Relaxed crystal structures

ZrTiSn (I4/mmm), relaxed in PBE:
{"group": "I4/mmm", "cell": {"a": 4.014, "c": 15.729}, "sites": [["Ti", "4c", 0, 0.5, 0], ["Zr", "4e", 0, 0, 0.3215], ["Sn", "4e", 0, 0, 0.132]]}

HfZrSn (I4/mmm), relaxed in r2SCAN:
{"group": "I4/mmm", "cell": {"a": 4.115, "c": 15.987}, "sites": [["Hf", "4c", 0, 0.5, 0], ["Zr", "4e", 0, 0, 0.324], ["Sn", "4e", 0, 0, 0.1385]]}

ScTaSn (I4/mmm), relaxed in r2SCAN:
{"group": "I4/mmm", "cell": {"a": 4.073, "c": 15.531}, "sites": [["Ta", "4c", 0, 0.5, 0], ["Sc", "4e", 0, 0, 0.3315], ["Sn", "4e", 0, 0, 0.1375]]}

ThZrSn (I4/mmm), relaxed in PBE:
{"group": "I4/mmm", "cell": {"a": 4.383, "c": 17.209}, "sites": [["Zr", "4c", 0, 0.5, 0], ["Th", "4e", 0, 0, 0.3213], ["Sn", "4e", 0, 0, 0.1256]]}

ThZrSn (P4/nmm), relaxed in r2SCAN:
{"group": "P4/nmm", "origin": 2, "cell": {"a": 4.416, "c": 8.517}, "sites": [["Zr", "2a", 0.75, 0.25, 0], ["Th", "2c", 0.25, 0.25, 0.6473], ["Sn", "2c", 0.25, 0.25, 0.2512]]}

Zr2Sn (P4/nmm), relaxed in PBE:
{"group": "P4/nmm", "origin": 2, "cell": {"a": 4.141, "c": 8.085}, "sites": [["Zr", "2a", 0.75, 0.25, 0], ["Zr", "2c", 0.25, 0.25, 0.6433], ["Sn", "2c", 0.25, 0.25, 0.2772]]}

Pb2Sn (P-3m1), relaxed in r2SCAN:
{"group": "P-3m1", "cell": {"a": 3.532, "c": 8.35}, "sites": [["Sn", "1a", 0, 0, 0], ["Pb", "2d", "1/3", "2/3", 0.319]]}

LaSn2Bi (P4/mmm), relaxed in r2SCAN:
{"group": "P4/mmm", "cell": {"a": 4.794, "c": 5.058}, "sites": [["La", "1a", 0, 0, 0], ["Bi", "1c", 0.5, 0.5, 0], ["Sn", "2e", 0, 0.5, 0.5]]}

ThHfSn (I4/mmm), relaxed in PBE:
{"group": "I4/mmm", "cell": {"a": 4.395, "c": 16.957}, "sites": [["Hf", "4c", 0, 0.5, 0], ["Th", "4e", 0, 0, 0.3232], ["Sn", "4e", 0, 0, 0.125]]}

Ti2Sn (P21/m), relaxed in r2SCAN:
{"group": "P2_1/m", "cell": {"a": 3.755, "b": 4.175, "c": 7.4, "beta": 92.71}, "sites": [["Ti", "2e", 0.2056, 0.25, 0.1607], ["Ti", "2e", 0.7412, 0.25, 0.4895], ["Sn", "2e", 0.2783, 0.25, 0.7835]]}

ThHfSn (P4/nmm), relaxed in r2SCAN:
{"group": "P4/nmm", "origin": 2, "cell": {"a": 4.4, "c": 8.446}, "sites": [["Hf", "2a", 0.75, 0.25, 0], ["Th", "2c", 0.25, 0.25, 0.65], ["Sn", "2c", 0.25, 0.25, 0.25]]}
